Relaxed structures: amorphous Mo45B37W18

A learned potential made each cell by melting and quenching, and DFT then relaxed it at 0 K.

A cell of the glass, with its volume free (B36Mo44W18), relaxed in r2SCAN:
98
Lattice="10.6816 0 0 0 10.6816 0 0 0 10.6816" pbc="T T T"
B 10.538 9.177 0.008
Mo 4.756 3.789 0.421
B 0.276 5.407 0.848
B 3.971 7.578 0.788
B 2.511 2.959 1.039
Mo 8.73 5.49 0.98
W 0.205 3.087 1.127
B 6.925 3.905 1.128
B 4.717 6.043 1.055
W 6.245 7.827 1.109
B 6.593 2.141 1.308
Mo 4.196 1.407 1.363
W 2.416 5.31 1.55
Mo 8.673 9.059 1.461
Mo 4.42 9.577 1.731
Mo 0.644 10.351 1.683
Mo 8.813 0.899 1.801
B 1.855 1.568 1.892
Mo 0.292 7.512 1.97
B 4.335 4.735 2.299
W 6.355 5.555 2.562
W 6.545 0.383 2.9
Mo 8.2 3.13 2.905
Mo 2.873 7.867 2.988
B 8.419 5.297 3.143
Mo 5.473 3.085 3.189
B 6.372 8.851 3.187
W 2.775 3.092 3.3
Mo 10.518 4.953 3.254
Mo 8.406 7.396 3.441
Mo 0.201 1.863 3.513
B 1.218 8.977 3.465
B 1.835 5.908 3.635
B 4.417 1.108 3.691
Mo 2.272 0.24 3.779
Mo 10.044 9.789 4.141
W 3.965 5.546 4.198
Mo 5.89 7.154 4.739
W 4.643 9.69 4.707
W 0.36 7.213 4.759
W 8.602 1.146 4.943
B 3.712 7.645 4.933
B 1.725 2.437 5.249
Mo 7.766 5.025 5.203
Mo 6.094 1.58 5.307
Mo 7.236 9.42 5.299
Mo 10.135 3.25 5.438
B 9.161 8.302 5.499
Mo 1.626 4.971 5.729
B 10.04 5.414 5.65
B 7.926 7.181 5.659
Mo 2.069 8.892 5.801
Mo 3.918 3.61 5.959
Mo 3.454 1.04 6.078
B 5.651 5.183 6.108
W 0.615 0.535 6.159
B 7.887 2.864 6.189
B 10.544 8.884 6.306
B 6.286 3.529 6.481
B 5.538 8.466 6.752
Mo 4.009 6.694 6.892
B 3.931 9.039 7.102
B 5.126 2.246 7.219
B 10.5 4.687 7.2
Mo 8.873 10.189 7.236
Mo 9.484 6.878 7.286
Mo 5.49 10.627 7.401
W 1.502 2.747 7.594
Mo 6.731 6.725 7.561
B 2.99 4.767 7.737
B 6.922 8.971 7.714
Mo 9.537 2.23 7.75
Mo 7.995 4.38 7.905
Mo 1.403 6.352 8.025
B 2.736 8.185 8.154
W 5.127 4.302 8.301
Mo 2.684 10.479 8.277
Mo 7.027 1.833 8.381
B 0.51 0.826 8.492
Mo 0.391 9.15 8.458
B 7.357 10.321 8.788
Mo 4.211 1.82 9.186
B 8.453 6.11 9.25
Mo 4.897 8.576 9.29
Mo 10.313 4.552 9.376
B 0.152 2.288 9.605
W 3.663 6.222 9.617
Mo 7.938 8.351 9.64
W 2.248 3.92 9.758
Mo 9.373 0.314 9.905
W 10.247 7.126 10.095
Mo 6.507 5.61 10.188
B 1.46 6.074 10.313
B 3.993 10.507 10.303
W 1.826 1.025 10.398
Mo 8.326 2.841 10.502
Mo 2.181 8.453 10.49
W 6.39 0.278 10.65

A cell of the glass, with its volume free (B38Mo46W18), relaxed in r2SCAN:
102
Lattice="10.7928 0 0 0 10.7928 0 0 0 10.7928" pbc="T T T"
B 8.133 0.169 0.155
B 7.255 1.738 0.338
W 10.612 8.174 0.311
Mo 6.522 5.604 0.393
B 7.973 7.444 0.359
W 9.679 1.802 0.533
B 9.798 10.336 0.618
Mo 1.62 5.629 0.684
Mo 9.671 5.807 0.894
Mo 2.675 7.905 1.132
Mo 4.038 3.937 1.225
B 4.385 6.178 1.241
W 1.402 2.874 1.341
Mo 1.224 10.788 1.325
B 6.997 0.383 1.415
Mo 5.658 8.019 1.406
Mo 3.874 10.116 1.455
B 10.017 3.709 1.581
Mo 5.281 1.595 1.701
W 8.029 9.282 1.676
Mo 7.501 3.647 1.816
B 3.008 1.439 1.903
B 10.284 9.495 2.149
B 3.181 5.935 2.441
B 9.893 7.816 2.473
B 5.964 10.247 2.457
B 2.256 4.542 2.608
B 9.239 4.746 2.807
W 7.942 6.692 2.753
B 9.274 2.819 2.986
W 5.463 5.661 3.157
Mo 10.57 0.779 3.27
Mo 7.812 1.177 3.319
B 4.622 9.696 3.479
Mo 0.377 3.955 3.631
Mo 5.869 3.192 3.72
Mo 3.592 7.796 3.672
Mo 1.048 8.633 3.673
Mo 2.56 0.083 3.776
Mo 3.147 2.869 3.767
W 9.15 9.327 4.1
Mo 10.425 6.435 4.22
Mo 6.503 8.798 4.238
Mo 5.31 0.714 4.601
B 1.221 1.803 4.641
Mo 2.467 5.668 4.636
W 8.052 4.429 4.657
B 6.96 6.502 4.776
B 7.409 10.643 4.974
Mo 9.839 2.279 5.279
B 4.74 2.675 5.547
B 10.087 4.648 5.708
B 10.397 8.354 5.662
Mo 3.923 9.597 5.713
B 3.449 3.897 5.767
Mo 5.29 5.37 5.763
W 0.417 10.582 5.872
Mo 2.913 1.448 6.076
W 7.248 1.773 6.151
Mo 1.836 7.951 6.21
Mo 1.265 3.54 6.332
Mo 8.722 6.634 6.269
B 4.013 7.25 6.252
B 6.224 10.195 6.346
B 6.789 3.888 6.577
Mo 6.239 7.8 6.56
Mo 8.458 9.753 6.677
B 9.324 1.132 7.026
Mo 2.952 5.593 7.329
W 0.32 5.909 7.352
Mo 9.061 3.682 7.469
Mo 4.517 3.365 7.665
B 4.907 6.561 7.787
Mo 5.083 0.708 7.898
B 7.957 7.971 7.913
Mo 2.35 10.346 7.876
Mo 10.518 8.419 7.991
B 9.928 10.669 8.049
W 0.506 1.72 8.076
B 6.842 2.937 8.115
B 6.602 9.602 8.119
B 3.027 1.725 8.222
Mo 4.244 8.717 8.242
Mo 6.588 5.199 8.347
Mo 7.981 1.095 8.859
B 1.691 5.554 9.231
Mo 8.82 6.324 9.211
Mo 1.912 7.786 9.3
Mo 2.592 3.565 9.516
W 6.321 7.693 9.515
W 8.581 9.27 9.623
W 10.76 3.989 9.677
B 0.195 6.333 9.7
W 0.535 10.397 9.715
W 4.056 6.018 9.834
Mo 8.164 3.661 10.026
Mo 5.603 2.949 10.081
B 2.871 9.688 10.146
W 3.179 1.155 10.34
B 0.923 1.86 10.269
Mo 5.878 10.452 10.26
B 4.301 8.605 10.436

A cell of the glass, with its volume free (B36Mo44W18), relaxed in r2SCAN:
98
Lattice="10.6505 0 0 0 10.6505 0 0 0 10.6505" pbc="T T T"
W 2.161 9.063 0.245
Mo 7.645 2.704 0.369
B 8.679 0.695 0.628
B 2.737 0.479 0.724
B 1.097 1.077 0.664
Mo 6.195 8.569 0.865
B 0.949 2.95 1.009
Mo 8.901 7.178 0.954
W 4.994 3.361 1.33
Mo 7.148 5.219 1.395
Mo 4.518 6.217 1.41
Mo 9.858 4.386 1.51
B 0.222 8.283 1.554
Mo 2.083 4.812 1.685
W 6.675 0.478 1.832
B 0.205 6.487 2.018
W 10.009 1.593 2.11
Mo 8.828 9.586 2.122
W 3.964 10.078 2.257
W 2.793 1.979 2.407
Mo 1.13 10.247 2.453
B 5 1.564 2.707
Mo 2.239 7.76 2.68
B 4.639 7.971 2.702
B 3.837 4.405 2.818
Mo 7.298 2.9 2.909
B 0.82 3.259 2.869
B 5.578 5.027 3.075
B 5.855 9.289 3.057
W 6.813 7.162 3.171
B 8.4 0.936 3.527
Mo 9.965 7.826 3.659
B 1.079 1.606 3.895
Mo 8.58 5.331 3.931
W 0.639 5.375 3.918
Mo 4.954 3.189 4.231
Mo 3.685 5.985 4.287
B 1.062 8.949 4.29
Mo 7.577 9.656 4.392
W 9.826 2.953 4.482
Mo 5.167 0.408 4.626
W 2.33 3.52 4.631
Mo 10.188 0.039 4.658
B 1.562 7.366 4.743
W 2.659 10.282 4.922
B 7.375 3.506 4.982
W 5.193 8.166 4.97
W 6.185 5.434 5.359
B 9.925 6.119 5.648
Mo 8.024 1.381 5.748
B 3.585 1.925 5.657
Mo 8.047 7.415 5.924
B 4.269 4.545 6.107
B 1.068 6.357 6.062
Mo 10.637 8.448 6.235
Mo 1.325 1.526 6.259
B 2.617 5.369 6.326
B 4.311 9.514 6.363
B 8.679 9.651 6.364
W 5.762 2.513 6.591
Mo 0.593 4.255 6.585
Mo 8.376 4.399 6.672
Mo 2.818 7.714 6.723
B 9.814 2.424 6.816
W 6.485 9.963 6.955
B 1.807 10.023 7.106
Mo 3.862 0.677 7.439
Mo 5.625 7.402 7.426
Mo 3.007 3.505 7.622
Mo 9.899 0.244 7.721
B 3.734 5.876 7.744
B 7.636 6.213 7.864
W 5.803 4.707 8.024
Mo 10.113 6.2 7.961
B 0.602 2.485 8.109
B 5.888 0.856 8.313
B 9.836 3.599 8.256
Mo 7.868 2.229 8.354
B 2.956 9.532 8.547
B 2.15 6.233 8.644
Mo 8.334 8.424 8.552
Mo 0.976 8.479 8.584
Mo 1.615 0.586 9.092
B 6.007 8.794 9.208
Mo 5.26 2.477 9.495
Mo 3.855 7.739 9.471
Mo 0.929 4.289 9.575
Mo 8.549 4.823 9.598
B 9.919 7.585 9.749
W 6.419 6.591 9.839
Mo 7.37 10.644 9.756
Mo 3.689 5.004 9.888
W 4.504 10.43 10.033
Mo 10.074 2.087 10.083
B 6.056 4.437 10.251
Mo 2.818 2.496 10.37
Mo 10.14 9.772 10.489
Mo 1.085 6.683 10.624

A cell of the glass, with its volume free (B38Mo46W18), relaxed in r2SCAN:
102
Lattice="10.7686 0 0 0 10.7686 0 0 0 10.7686" pbc="T T T"
W 10.084 3.849 0.056
Mo 6.033 5.18 0.074
W 8.428 6.093 0.142
B 2.222 6.218 0.059
Mo 5.173 0.289 0.229
Mo 6.444 8.172 0.211
Mo 7.837 10.562 0.176
B 4.296 8.779 0.264
W 0.093 6.88 0.397
B 1.304 4.759 0.47
Mo 3.485 4.522 0.738
W 6.586 2.394 0.797
Mo 2.295 8.301 1.016
B 8.512 8.347 1.113
W 2.137 0.353 1.249
Mo 10.313 9.564 1.619
W 9.006 1.539 1.735
B 6.877 6.481 1.848
Mo 4.598 6.923 1.827
B 10.013 5.316 1.87
Mo 3.994 2.162 2.093
W 7.926 4.36 2.148
W 1.175 2.952 2.159
B 9.886 3.577 2.283
Mo 4.228 9.766 2.379
Mo 1.649 5.826 2.456
B 0.762 7.884 2.601
B 0.236 0.791 2.715
Mo 5.406 4.218 2.758
Mo 6.854 8.832 2.846
Mo 9.182 7.158 2.94
Mo 6.56 0.929 2.955
B 3.074 4.123 3.001
B 2.779 7.782 3.188
Mo 1.643 9.871 3.593
B 2.64 2.563 3.818
B 4.906 7.98 3.822
B 10.599 8.695 3.803
Mo 9.967 4.864 4.136
Mo 6.66 6.24 4.1
W 9.298 10.408 4.102
Mo 9.485 2.332 4.174
B 5.516 2.496 4.284
W 3.787 5.974 4.388
B 5.275 9.726 4.376
Mo 3.862 0.778 4.479
B 7.997 8.185 4.681
W 0.943 7.081 4.841
W 1.65 4.301 4.875
Mo 1.011 1.38 5.046
B 5.175 4.218 4.958
B 9.642 8.152 5.144
W 7.391 3.82 5.282
Mo 3.25 8.556 5.308
Mo 6.807 0.671 5.419
B 2.994 2.631 5.472
Mo 6.075 8.164 5.801
W 8.719 6.301 6.02
Mo 0.36 9.545 6.001
B 2.33 10.511 6.028
B 3.675 4.342 6.076
B 0.398 5.449 6.481
B 2.941 1.289 6.608
W 5.03 2.525 6.553
Mo 4.647 10.35 6.631
Mo 9.222 0.789 6.675
Mo 5.492 5.618 6.714
Mo 10.011 3.419 6.846
Mo 8.4 9.052 6.908
B 7.518 2.502 7.127
Mo 2.644 6.268 7.052
Mo 1.967 3.217 7.351
B 4.431 7.746 7.368
B 9.956 5.451 7.768
Mo 0.117 7.503 7.751
W 0.857 0.873 7.932
Mo 2.557 9.075 7.966
Mo 6.662 0.542 8.107
B 10.222 9.796 8.079
W 7.909 4.64 8.188
B 8.937 6.637 8.442
Mo 6.806 7.19 8.46
Mo 3.913 4.141 8.686
Mo 3.769 1.127 8.76
B 5.792 5.225 8.75
B 8.687 10.538 8.776
B 0.198 2.82 8.925
Mo 1.028 5.063 8.997
Mo 5.071 9.298 8.962
B 7.286 9.394 9.007
Mo 6.128 2.875 9.087
Mo 8.783 2.065 9.189
B 1.786 7.307 9.396
Mo 4.031 6.743 9.541
Mo 9.122 8.456 9.685
B 2.025 0.442 9.802
W 0.81 9.401 9.904
B 3.15 9.862 10.157
Mo 2.068 2.695 10.293
B 7.896 3.888 10.387
B 4.403 2.533 10.535
Mo 10.725 1.099 10.655

A cell of the glass, with its volume free (B36Mo44W18), relaxed in r2SCAN:
98
Lattice="10.6677 0 0 0 10.6677 0 0 0 10.6677" pbc="T T T"
W 4.253 7.307 0.335
Mo 0.675 10.3 0.336
Mo 8.708 6.735 0.378
W 3.108 1.304 0.651
W 2.137 3.774 0.685
B 10.549 8.168 0.726
W 6.51 0.371 0.762
Mo 9.024 1.866 0.824
B 0.758 1.865 0.897
Mo 6.528 8.431 1.015
Mo 5.8 5.512 1.424
Mo 1.017 6.162 1.359
Mo 6.735 3.175 1.66
B 4.171 3.399 1.714
Mo 8.938 9.705 1.665
B 2.791 7.508 1.919
B 1.236 8.431 1.853
B 10.49 0.79 2.118
Mo 8.762 4.945 2.332
W 3.011 9.723 2.251
B 5.165 9.829 2.296
B 1.602 0.892 2.35
Mo 0.039 3.168 2.607
B 7.469 1.269 2.67
Mo 5.124 1.423 2.687
Mo 3.405 5.414 2.704
B 8.517 2.728 2.871
Mo 10.026 7.453 2.924
Mo 7.545 7.273 2.977
B 4.927 3.714 3.274
Mo 4.891 7.859 3.352
W 2.811 2.646 3.451
Mo 0.487 9.84 3.594
W 6.916 9.846 3.589
B 2.364 0.38 3.988
B 0.857 1.494 3.993
Mo 0.61 5.203 3.969
Mo 2.076 7.495 3.962
B 9.022 9.23 4.13
Mo 9.16 1.026 4.202
W 6.149 5.303 4.266
B 6.718 1.145 4.416
B 9.069 6.04 4.461
W 4.433 0.007 4.749
B 3.885 6.456 4.755
Mo 8.449 3.846 4.88
W 5.418 2.681 5.29
B 3.791 8.31 5.297
B 5.641 8.887 5.423
Mo 0.432 3.15 5.508
Mo 3.073 4.555 5.476
Mo 7.688 7.871 5.487
B 0.37 0.795 5.563
W 10.604 7.476 5.595
B 7.56 1.982 5.696
B 9.876 5.3 5.837
W 1.94 9.601 5.823
W 2.579 1.701 5.958
B 0.959 5.306 6.231
W 5.234 6.844 6.437
Mo 6.804 0.006 6.486
Mo 9.739 9.807 6.461
B 4.674 1.052 6.911
Mo 6.496 4.706 6.873
Mo 2.532 6.893 6.857
Mo 9.363 1.627 7.079
B 6.355 8.562 7.104
B 0.818 0.442 7.238
B 9.126 7.831 7.261
Mo 4.23 9.431 7.265
Mo 4.186 3.103 7.72
Mo 9.32 4.133 7.708
B 7.909 9.025 7.717
Mo 6.869 2.443 7.865
W 1.622 4.052 7.997
Mo 10.51 6.339 8.043
Mo 7.536 6.689 8.212
Mo 1.362 8.844 8.317
Mo 2.649 0.707 8.458
B 3.765 7.662 8.666
B 10.535 10.595 8.674
Mo 4.944 5.629 8.974
Mo 5.331 0.733 9.116
W 8.248 0.3 9.225
Mo 6.082 8.76 9.234
W 0.325 2.081 9.343
B 8.741 2.621 9.323
Mo 9.454 8.677 9.396
B 2.714 2.656 9.478
B 3.281 4.295 9.463
W 2.212 6.188 9.584
Mo 7.489 4.488 9.951
Mo 3.399 9.545 10.033
B 0.174 6.939 10.148
B 7.113 2.19 10.165
B 6.522 6.644 10.224
Mo 4.981 3.097 10.284
Mo 10.227 4.534 10.332

A cell of the glass, with its volume free (B38Mo46W18), relaxed in r2SCAN:
102
Lattice="10.7949 0 0 0 10.7949 0 0 0 10.7949" pbc="T T T"
Mo 0.363 5.085 0.095
Mo 10.229 2.367 0.227
W 5.668 6.331 0.191
Mo 7.991 0.659 0.259
B 0.134 7.451 0.481
B 3.316 0.035 0.608
W 4.762 3.69 0.865
B 2.343 4.176 1.209
B 3.587 5.625 1.206
W 2.378 1.932 1.314
W 1.522 9.213 1.323
B 6.687 2.717 1.388
B 9.322 4.293 1.411
B 7.423 7.307 1.381
Mo 5.188 1.05 1.599
W 9.047 8.89 1.619
Mo 6.232 9.342 1.706
Mo 10.59 0.403 2.057
Mo 7.287 5.069 2.16
B 5.091 5.461 2.241
Mo 1.567 6.089 2.158
W 8.494 2.212 2.47
Mo 0.438 3.474 2.513
W 4.082 7.41 2.537
B 8.119 10.715 2.519
Mo 9.587 6.503 2.57
Mo 3.626 10.089 2.807
B 0.043 8.95 2.899
Mo 3.365 4.285 3.2
B 1.435 1.617 3.388
W 6.119 3.079 3.581
Mo 7.201 7.864 3.569
B 5.176 8.936 3.75
Mo 3.739 1.705 3.964
B 0.164 5.503 4.122
Mo 1.172 7.567 4.148
Mo 6.557 0.071 4.15
W 9.249 4.094 4.199
B 3.152 6.355 4.241
Mo 1.465 10.21 4.19
B 7.736 5.828 4.271
Mo 9.436 9.492 4.428
B 1.818 5.374 4.495
Mo 5.403 5.613 4.459
W 10.188 1.405 4.581
B 7.938 2.15 4.835
B 2.001 1.309 5.129
W 1.232 3.316 5.094
B 4.493 3.542 5.107
Mo 9.326 7.019 5.304
B 5.847 8.966 5.255
Mo 3.866 8.046 5.502
B 7.565 9.057 5.561
Mo 3.695 10.706 5.965
Mo 5.906 2.012 6.089
Mo 3.323 5.139 6.206
Mo 6.602 7.077 6.234
Mo 7.969 4.721 6.299
Mo 0.917 8.591 6.346
Mo 8.17 0.395 6.368
Mo 0.479 5.667 6.435
B 10.217 10.292 6.493
Mo 9.766 2.764 6.829
Mo 3.306 2.563 6.931
W 1.109 0.757 6.984
B 5.62 5.137 6.962
B 1.053 3.605 7.265
Mo 6.075 9.826 7.285
B 2.29 6.985 7.355
B 6.53 3.77 7.545
B 9.311 6.462 7.495
W 8.849 8.704 7.513
B 4.73 0.85 7.794
B 2.972 0.635 8.12
Mo 2.857 9.1 8.106
B 6.444 7.817 8.222
B 0.325 9.588 8.19
B 8.062 3.706 8.293
W 4.414 6.733 8.312
Mo 6.97 1.739 8.493
Mo 9.754 0.628 8.572
Mo 10.061 4.652 8.628
Mo 2.15 5.029 8.662
Mo 7.303 5.873 8.684
Mo 4.909 4.048 8.886
Mo 0.347 7.322 8.864
B 5.154 8.721 8.944
B 7.845 10.364 8.878
B 9.026 2.594 9.135
Mo 1.271 2.467 9.191
Mo 3.934 1.691 9.787
W 1.568 10.717 9.907
W 5.703 10.662 9.922
W 7.27 8.508 10.124
Mo 9.911 9.375 10.129
B 3.697 5.287 10.239
B 2.844 3.609 10.309
B 6.116 2.154 10.563
W 7.769 3.78 10.555
Mo 2.395 7.048 10.607
Mo 8.867 6.4 10.739
Mo 4.07 8.846 10.792
